Relaxed crystal structures

Ta5S2 (I4/mmm), relaxed in r2SCAN:
{"group": "I4/mmm", "cell": {"a": 3.305, "c": 22.25}, "sites": [["Ta", "2a", 0, 0, 0], ["Ta", "4e", 0, 0, 0.4271], ["Ta", "4e", 0, 0, 0.1501], ["S", "4e", 0, 0, 0.3054]]}

Ti2Ta9S2 (I4/mmm), relaxed in r2SCAN:
{"group": "I4/mmm", "cell": {"a": 3.301, "c": 42.12}, "sites": [["Ta", "2a", 0, 0, 0], ["Ta", "4e", 0, 0, 0.4608], ["Ta", "4e", 0, 0, 0.079], ["Ta", "4e", 0, 0, 0.3819], ["Ta", "4e", 0, 0, 0.1559], ["Ti", "4e", 0, 0, 0.3023], ["S", "4e", 0, 0, 0.2177]]}

Ta9V2S2 (I4/mmm), relaxed in r2SCAN:
{"group": "I4/mmm", "cell": {"a": 3.252, "c": 42.527}, "sites": [["Ta", "2a", 0, 0, 0], ["Ta", "4e", 0, 0, 0.4605], ["Ta", "4e", 0, 0, 0.0792], ["Ta", "4e", 0, 0, 0.3813], ["Ta", "4e", 0, 0, 0.1576], ["V", "4e", 0, 0, 0.3028], ["S", "4e", 0, 0, 0.2177]]}

Ta13InS2 (P4/mmm), relaxed in r2SCAN:
{"group": "P4/mmm", "cell": {"a": 3.302, "c": 27.314}, "sites": [["Ta", "1a", 0, 0, 0], ["Ta", "2h", 0.5, 0.5, 0.0609], ["Ta", "2g", 0, 0, 0.121], ["Ta", "2h", 0.5, 0.5, 0.1817], ["Ta", "2g", 0, 0, 0.2429], ["Ta", "2h", 0.5, 0.5, 0.3012], ["Ta", "2g", 0, 0, 0.3632], ["S", "2h", 0.5, 0.5, 0.4008], ["In", "1b", 0, 0, 0.5]]}

Ta13S2 (I4/mmm), relaxed in r2SCAN:
{"group": "I4/mmm", "cell": {"a": 3.306, "c": 49.051}, "sites": [["Ta", "2a", 0, 0, 0], ["Ta", "4e", 0, 0, 0.4661], ["Ta", "4e", 0, 0, 0.0673], ["Ta", "4e", 0, 0, 0.3991], ["Ta", "4e", 0, 0, 0.1351], ["Ta", "4e", 0, 0, 0.3323], ["Ta", "4e", 0, 0, 0.2023], ["S", "4e", 0, 0, 0.277]]}

CsTa26S4 (P4/mmm), relaxed in r2SCAN:
{"group": "P4/mmm", "cell": {"a": 4.681, "c": 27.401}, "sites": [["Ta", "1a", 0, 0, 0], ["Ta", "1c", 0.5, 0.5, 0], ["Ta", "4i", 0, 0.5, 0.0604], ["Ta", "2g", 0, 0, 0.1201], ["Ta", "2h", 0.5, 0.5, 0.12], ["Ta", "4i", 0, 0.5, 0.1805], ["Ta", "2g", 0, 0, 0.2417], ["Ta", "2h", 0.5, 0.5, 0.2416], ["Ta", "4i", 0, 0.5, 0.2998], ["Ta", "2g", 0, 0, 0.3594], ["Ta", "2h", 0.5, 0.5, 0.3605], ["S", "4i", 0, 0.5, 0.3995], ["Cs", "1b", 0, 0, 0.5]]}

CsTa34S4 (P4/mmm), relaxed in r2SCAN:
{"group": "P4/mmm", "cell": {"a": 4.683, "c": 33.996}, "sites": [["Ta", "1a", 0, 0, 0], ["Ta", "1c", 0.5, 0.5, 0], ["Ta", "4i", 0, 0.5, 0.0486], ["Ta", "2g", 0, 0, 0.0969], ["Ta", "2h", 0.5, 0.5, 0.0969], ["Ta", "4i", 0, 0.5, 0.1457], ["Ta", "2g", 0, 0, 0.1938], ["Ta", "2h", 0.5, 0.5, 0.1938], ["Ta", "4i", 0, 0.5, 0.2424], ["Ta", "2g", 0, 0, 0.2918], ["Ta", "2h", 0.5, 0.5, 0.2918], ["Ta", "4i", 0, 0.5, 0.3386], ["Ta", "2g", 0, 0, 0.3867], ["Ta", "2h", 0.5, 0.5, 0.3876], ["S", "4i", 0, 0.5, 0.419], ["Cs", "1b", 0, 0, 0.5]]}

ZrTa8S (P4/nmm), relaxed in r2SCAN:
{"group": "P4/nmm", "origin": 2, "cell": {"a": 3.379, "c": 32.05}, "sites": [["Ta", "2c", 0.25, 0.25, 0.0251], ["Ta", "2c", 0.25, 0.25, 0.9247], ["Ta", "2c", 0.25, 0.25, 0.1256], ["Ta", "2c", 0.25, 0.25, 0.8242], ["Ta", "2c", 0.25, 0.25, 0.2255], ["Ta", "2c", 0.25, 0.25, 0.7242], ["Ta", "2c", 0.25, 0.25, 0.3262], ["Ta", "2c", 0.25, 0.25, 0.6257], ["Zr", "2c", 0.25, 0.25, 0.4323], ["S", "2c", 0.25, 0.25, 0.54]]}

CsTa68S8 (P4/mmm), relaxed in r2SCAN:
{"group": "P4/mmm", "cell": {"a": 6.61, "c": 34.268}, "sites": [["Ta", "1a", 0, 0, 0], ["Ta", "1c", 0.5, 0.5, 0], ["Ta", "2f", 0, 0.5, 0], ["Ta", "8r", 0.25, 0.25, 0.0485], ["Ta", "2g", 0, 0, 0.0968], ["Ta", "2h", 0.5, 0.5, 0.0968], ["Ta", "4i", 0, 0.5, 0.0968], ["Ta", "8r", 0.25, 0.25, 0.1452], ["Ta", "2g", 0, 0, 0.193], ["Ta", "2h", 0.5, 0.5, 0.193], ["Ta", "4i", 0, 0.5, 0.193], ["Ta", "8r", 0.2499, 0.2499, 0.2412], ["Ta", "2g", 0, 0, 0.2903], ["Ta", "2h", 0.5, 0.5, 0.2904], ["Ta", "4i", 0, 0.5, 0.2903], ["Ta", "8r", 0.2504, 0.2504, 0.3369], ["Ta", "2g", 0, 0, 0.3847], ["Ta", "2h", 0.5, 0.5, 0.386], ["Ta", "4i", 0, 0.5, 0.3857], ["S", "8r", 0.2497, 0.2497, 0.4166], ["Cs", "1b", 0, 0, 0.5]]}

CsTa68S8 (P4/mmm), relaxed in PBEsol:
{"group": "P4/mmm", "cell": {"a": 6.569, "c": 33.813}, "sites": [["Ta", "1a", 0, 0, 0], ["Ta", "1c", 0.5, 0.5, 0], ["Ta", "2f", 0, 0.5, 0], ["Ta", "8r", 0.25, 0.25, 0.0485], ["Ta", "2g", 0, 0, 0.0968], ["Ta", "2h", 0.5, 0.5, 0.0969], ["Ta", "4i", 0, 0.5, 0.0968], ["Ta", "8r", 0.25, 0.25, 0.1455], ["Ta", "2g", 0, 0, 0.1935], ["Ta", "2h", 0.5, 0.5, 0.1934], ["Ta", "4i", 0, 0.5, 0.1934], ["Ta", "8r", 0.2499, 0.2499, 0.2418], ["Ta", "2g", 0, 0, 0.2911], ["Ta", "2h", 0.5, 0.5, 0.2912], ["Ta", "4i", 0, 0.5, 0.2911], ["Ta", "8r", 0.2504, 0.2504, 0.3378], ["Ta", "2g", 0, 0, 0.3861], ["Ta", "2h", 0.5, 0.5, 0.3872], ["Ta", "4i", 0, 0.5, 0.3871], ["S", "8r", 0.2497, 0.2497, 0.418], ["Cs", "1b", 0, 0, 0.5]]}

CsTa68S8 (Cmmm), relaxed in r2SCAN:
{"group": "Cmmm", "cell": {"a": 4.678, "b": 130.286, "c": 4.678}, "sites": [["Cs", "2a", 0, 0, 0], ["S", "4j", 0, 0.0211, 0.5], ["S", "4i", 0, 0.4789, 0], ["Ta", "4i", 0, 0.0296, 0], ["Ta", "4j", 0, 0.4707, 0.5], ["Ta", "4j", 0, 0.0421, 0.5], ["Ta", "4i", 0, 0.4579, 0], ["Ta", "4i", 0, 0.0544, 0], ["Ta", "4j", 0, 0.4456, 0.5], ["Ta", "4j", 0, 0.0673, 0.5], ["Ta", "4i", 0, 0.4327, 0], ["Ta", "4i", 0, 0.0799, 0], ["Ta", "4j", 0, 0.42, 0.5], ["Ta", "4j", 0, 0.0925, 0.5], ["Ta", "4i", 0, 0.4075, 0], ["Ta", "4i", 0, 0.1052, 0], ["Ta", "4j", 0, 0.3948, 0.5], ["Ta", "4j", 0, 0.1179, 0.5], ["Ta", "4i", 0, 0.3821, 0], ["Ta", "4i", 0, 0.1306, 0], ["Ta", "4j", 0, 0.3694, 0.5], ["Ta", "4j", 0, 0.1433, 0.5], ["Ta", "4i", 0, 0.3567, 0], ["Ta", "4i", 0, 0.156, 0], ["Ta", "4j", 0, 0.344, 0.5], ["Ta", "4j", 0, 0.1687, 0.5], ["Ta", "4i", 0, 0.3313, 0], ["Ta", "4i", 0, 0.1812, 0], ["Ta", "4j", 0, 0.3188, 0.5], ["Ta", "4j", 0, 0.1939, 0.5], ["Ta", "4i", 0, 0.3061, 0], ["Ta", "4i", 0, 0.2067, 0], ["Ta", "4j", 0, 0.2933, 0.5], ["Ta", "4j", 0, 0.2191, 0.5], ["Ta", "4i", 0, 0.2809, 0], ["Ta", "4i", 0, 0.2321, 0], ["Ta", "4j", 0, 0.2679, 0.5], ["S", "4j", 0, 0.2399, 0.5], ["S", "4i", 0, 0.2601, 0]]}

CsTa68S8 (Cmmm), relaxed in r2SCAN:
{"group": "Cmmm", "cell": {"a": 13.227, "b": 6.608, "c": 34.245}, "sites": [["Ta", "2a", 0, 0, 0], ["Ta", "2b", 0.5, 0, 0], ["Ta", "4g", 0.25, 0, 0], ["Ta", "16r", 0.125, 0.25, 0.0484], ["Ta", "4k", 0, 0, 0.0966], ["Ta", "4l", 0, 0.5, 0.0966], ["Ta", "8o", 0.25, 0, 0.0966], ["Ta", "16r", 0.125, 0.25, 0.1451], ["Ta", "4k", 0, 0, 0.1929], ["Ta", "4l", 0, 0.5, 0.1929], ["Ta", "8o", 0.25, 0, 0.1929], ["Ta", "16r", 0.125, 0.25, 0.2411], ["Ta", "4k", 0, 0, 0.2902], ["Ta", "4l", 0, 0.5, 0.2901], ["Ta", "8o", 0.25, 0, 0.2902], ["Ta", "16r", 0.1252, 0.2503, 0.3368], ["Ta", "4k", 0, 0, 0.3847], ["Ta", "4l", 0, 0.5, 0.3856], ["Ta", "8o", 0.2499, 0, 0.3858], ["S", "16r", 0.1248, 0.2497, 0.4165], ["Cs", "2d", 0, 0, 0.5]]}
